Relaxed structures: P-6m2 MoC(11-20) on R-3c AlF3(01-12)

5 cells of MoC(11-20) on 3 of AlF3(01-12), with [1-100] along [01-1-1]; the film is strained by +2.0% and −0.8% in the plane and −0.4% along its normal. The learned potential PET-MAD placed the film on the substrate, for up to three pairs of terminations. DFT then relaxed up to 6 Å on each side of the interface, with the rest of the substrate held and the rest of the film rigid, and the same atoms of each slab alone.

The interface (36 Al, 40 C, 108 F and 40 Mo atoms), relaxed in r2SCAN+rVV10:
224
Lattice="0 4.9969 0 -14.3854 0 0 0 0 46.08" pbc="T T F"
F -10.074 1.122 6.821
F -5.279 1.122 6.821
F -0.484 1.122 6.821
F -13.28 4.502 8.147
F -8.485 4.502 8.147
F -3.69 4.502 8.147
F -12.867 2.048 8.202
F -8.072 2.048 8.202
F -3.277 2.048 8.202
Al -14.351 0.986 8.403
Al -9.556 0.986 8.403
Al -4.761 0.986 8.403
Al -11.992 3.463 8.751
Al -7.197 3.463 8.751
Al -2.402 3.463 8.751
F -10.535 2.482 8.913
F -5.74 2.482 8.913
F -0.945 2.482 8.913
F -10.959 4.879 8.864
F -6.164 4.879 8.864
F -1.369 4.879 8.864
F -13.918 0.884 10.256
F -9.123 0.884 10.256
F -4.327 0.884 10.256
F -12.534 3.39 10.396
F -7.738 3.39 10.396
F -2.943 3.39 10.396
F -11.033 1.811 11.697
F -6.238 1.811 11.697
F -1.443 1.811 11.697
F -10.551 4.304 11.694
F -5.755 4.304 11.694
F -0.96 4.304 11.694
Al -14.378 0.793 12.016
Al -9.583 0.793 12.016
Al -4.788 0.793 12.016
Al -11.983 3.288 12.096
Al -7.188 3.288 12.096
Al -2.393 3.288 12.096
F -13.429 2.273 12.413
F -8.634 2.273 12.413
F -3.839 2.273 12.413
F -12.944 4.771 12.413
F -8.149 4.771 12.413
F -3.354 4.771 12.413
F -10.075 0.692 13.793
F -5.28 0.692 13.793
F -0.485 0.692 13.793
F -11.503 3.191 13.793
F -6.708 3.191 13.793
F -1.913 3.191 13.793
F -12.944 1.61 15.172
F -8.149 1.61 15.172
F -3.354 1.61 15.172
F -13.429 4.108 15.172
F -8.634 4.108 15.172
F -3.839 4.108 15.172
Al -9.59 0.593 15.521
Al -4.795 0.593 15.521
Al 0 0.593 15.521
Al -11.988 3.092 15.521
Al -7.193 3.092 15.521
Al -2.398 3.092 15.521
F -10.547 2.075 15.87
F -5.752 2.075 15.87
F -0.957 2.075 15.87
F -11.031 4.573 15.87
F -6.236 4.573 15.87
F -1.441 4.573 15.87
F -13.901 0.494 17.25
F -9.106 0.494 17.25
F -4.311 0.494 17.25
F -12.472 2.993 17.25
F -7.677 2.993 17.25
F -2.882 2.993 17.25
F -11.031 1.412 18.629
F -6.236 1.412 18.629
F -1.441 1.412 18.629
F -10.547 3.911 18.629
F -5.752 3.911 18.629
F -0.957 3.911 18.629
Al -9.59 0.395 18.978
Al -4.795 0.395 18.978
Al 0 0.395 18.978
Al -11.988 2.894 18.978
Al -7.193 2.894 18.978
Al -2.398 2.894 18.978
F -13.429 1.877 19.328
F -8.634 1.877 19.328
F -3.839 1.877 19.328
F -12.944 4.376 19.328
F -8.149 4.376 19.328
F -3.354 4.376 19.328
F -10.075 0.297 20.707
F -5.28 0.297 20.707
F -0.485 0.297 20.707
F -11.503 2.795 20.707
F -6.708 2.795 20.707
F -1.913 2.795 20.707
F -12.933 1.205 22.068
F -8.145 1.212 22.099
F -3.341 1.198 22.087
F -13.438 3.701 22.084
F -8.646 3.7 22.13
F -3.842 3.712 22.109
Al -14.384 0.197 22.421
Al -9.591 0.199 22.443
Al -11.991 2.693 22.43
Al -7.186 2.694 22.447
Al -2.398 2.69 22.43
Al -4.796 0.201 22.458
F -10.545 1.689 22.779
F -5.741 1.694 22.785
F -0.945 1.682 22.78
F -11.037 4.176 22.789
F -6.251 4.187 22.787
F -1.438 4.176 22.789
F -13.865 0.115 24.135
F -2.872 2.552 24.142
F -9.131 0.118 24.18
F -4.351 0.142 24.199
F -12.459 2.583 24.168
F -7.642 2.553 24.193
F -1.452 0.969 25.545
F -0.921 3.508 25.467
F -11.036 0.997 25.623
F -10.557 3.548 25.589
F -5.726 3.528 25.562
F -6.227 0.997 25.737
Al -0.005 4.996 25.833
Al -9.58 0.025 25.927
Al -12.008 2.484 25.904
Al -7.173 2.503 25.938
Al -2.385 2.479 25.864
Al -4.756 4.991 25.992
F -3.276 4.011 26.138
F -13.49 1.473 26.235
F -12.999 3.972 26.218
F -8.164 4.008 26.203
F -8.656 1.507 26.29
F -3.841 1.502 26.269
F -1.844 2.455 27.506
F -11.578 2.434 27.569
F -6.772 2.645 27.638
Mo -5.297 3.868 29.047
C -9.598 0.308 29.144
C -6.703 0.291 29.145
C -0.95 0.262 29.139
Mo -13.91 3.85 29.085
Mo -8.173 3.827 29.084
Mo -2.432 3.831 29.072
Mo -11.007 3.855 29.075
C -12.472 0.261 29.187
C -3.857 0.29 29.184
Mo -13.912 1.285 30.422
Mo -8.166 1.27 30.426
Mo -5.279 1.296 30.429
Mo -2.415 1.269 30.434
C -12.461 2.917 30.447
C -9.587 2.944 30.447
C -6.737 2.931 30.443
C -3.835 2.94 30.444
C -0.983 2.926 30.422
Mo -11.03 1.285 30.452
C -12.471 0.449 31.884
C -9.599 0.458 31.888
C -6.717 0.454 31.879
C -3.843 0.457 31.889
C -0.97 0.452 31.877
Mo -13.915 3.776 31.878
Mo -11.032 3.783 31.889
Mo -8.161 3.779 31.888
Mo -5.283 3.785 31.882
Mo -2.406 3.783 31.883
Mo -13.914 1.292 33.319
Mo -11.037 1.29 33.324
Mo -8.159 1.291 33.324
Mo -5.282 1.294 33.32
Mo -2.406 1.29 33.324
C -12.477 2.954 33.332
C -9.595 2.955 33.337
C -6.719 2.954 33.332
C -3.844 2.957 33.334
C -0.964 2.953 33.33
C -12.477 0.459 34.773
C -9.6 0.459 34.773
C -6.723 0.459 34.773
C -3.846 0.459 34.773
C -0.969 0.459 34.773
Mo -13.912 3.79 34.78
Mo -11.035 3.79 34.78
Mo -8.158 3.79 34.78
Mo -5.28 3.79 34.78
Mo -2.403 3.79 34.78
Mo -13.913 1.29 36.21
Mo -11.036 1.29 36.21
Mo -8.159 1.29 36.21
Mo -5.282 1.29 36.21
Mo -2.405 1.29 36.21
C -12.477 2.964 36.208
C -9.6 2.964 36.208
C -6.723 2.964 36.208
C -3.846 2.964 36.208
C -0.969 2.964 36.208
C -12.477 0.428 37.674
C -9.6 0.428 37.674
C -6.723 0.428 37.674
C -3.846 0.428 37.674
C -0.969 0.428 37.674
Mo -13.913 3.774 37.675
Mo -11.036 3.774 37.675
Mo -8.159 3.774 37.675
Mo -5.282 3.774 37.675
Mo -2.404 3.774 37.675
C -12.475 2.788 38.905
C -9.598 2.788 38.905
C -6.721 2.788 38.905
C -3.844 2.788 38.905
C -0.967 2.788 38.905
Mo -13.913 1.364 39.011
Mo -11.036 1.364 39.011
Mo -8.159 1.364 39.011
Mo -5.282 1.364 39.011
Mo -2.405 1.364 39.011

The strained slab of P-6m2 MoC(11-20) alone (40 C and 40 Mo atoms), relaxed in r2SCAN+rVV10:
80
Lattice="0 4.9969 0 -14.3854 0 0 0 0 23.04" pbc="T T F"
Mo -13.893 3.511 6.559
Mo -11.016 3.511 6.559
Mo -8.139 3.511 6.559
Mo -5.262 3.511 6.559
Mo -2.385 3.511 6.559
C -12.455 4.947 6.637
C -9.578 4.947 6.637
C -6.701 4.947 6.637
C -3.824 4.947 6.637
C -0.947 4.947 6.637
Mo -13.893 0.926 7.909
Mo -11.016 0.926 7.909
Mo -8.139 0.926 7.909
Mo -5.262 0.926 7.909
Mo -2.385 0.926 7.909
C -12.455 2.581 7.904
C -9.578 2.581 7.904
C -6.701 2.581 7.904
C -3.824 2.581 7.904
C -0.947 2.581 7.904
C -12.455 0.102 9.362
C -9.578 0.102 9.362
C -6.701 0.102 9.362
C -3.824 0.102 9.362
C -0.947 0.102 9.362
Mo -13.893 3.432 9.359
Mo -11.016 3.432 9.359
Mo -8.139 3.432 9.359
Mo -5.262 3.432 9.359
Mo -2.385 3.432 9.359
Mo -13.893 0.94 10.797
Mo -11.016 0.94 10.797
Mo -8.139 0.94 10.797
Mo -5.262 0.94 10.797
Mo -2.385 0.94 10.797
C -12.455 2.602 10.805
C -9.578 2.602 10.805
C -6.701 2.602 10.805
C -3.824 2.602 10.805
C -0.947 2.602 10.805
C -12.458 0.108 12.248
C -9.581 0.108 12.248
C -6.703 0.108 12.248
C -3.826 0.108 12.248
C -0.949 0.108 12.248
Mo -13.892 3.438 12.256
Mo -11.015 3.438 12.256
Mo -8.138 3.438 12.256
Mo -5.261 3.438 12.256
Mo -2.384 3.438 12.256
Mo -13.894 0.938 13.685
Mo -11.017 0.938 13.685
Mo -8.139 0.938 13.685
Mo -5.262 0.938 13.685
Mo -2.385 0.938 13.685
C -12.458 2.612 13.683
C -9.581 2.612 13.683
C -6.704 2.612 13.683
C -3.826 2.612 13.683
C -0.949 2.612 13.683
C -12.458 0.076 15.149
C -9.581 0.076 15.149
C -6.704 0.076 15.149
C -3.827 0.076 15.149
C -0.95 0.076 15.149
Mo -13.893 3.422 15.15
Mo -11.016 3.422 15.15
Mo -8.139 3.422 15.15
Mo -5.262 3.422 15.15
Mo -2.385 3.422 15.15
C -12.456 2.437 16.38
C -9.579 2.437 16.38
C -6.702 2.437 16.38
C -3.825 2.437 16.38
C -0.948 2.437 16.38
Mo -13.894 1.013 16.486
Mo -11.017 1.013 16.486
Mo -8.139 1.013 16.486
Mo -5.262 1.013 16.486
Mo -2.385 1.013 16.486
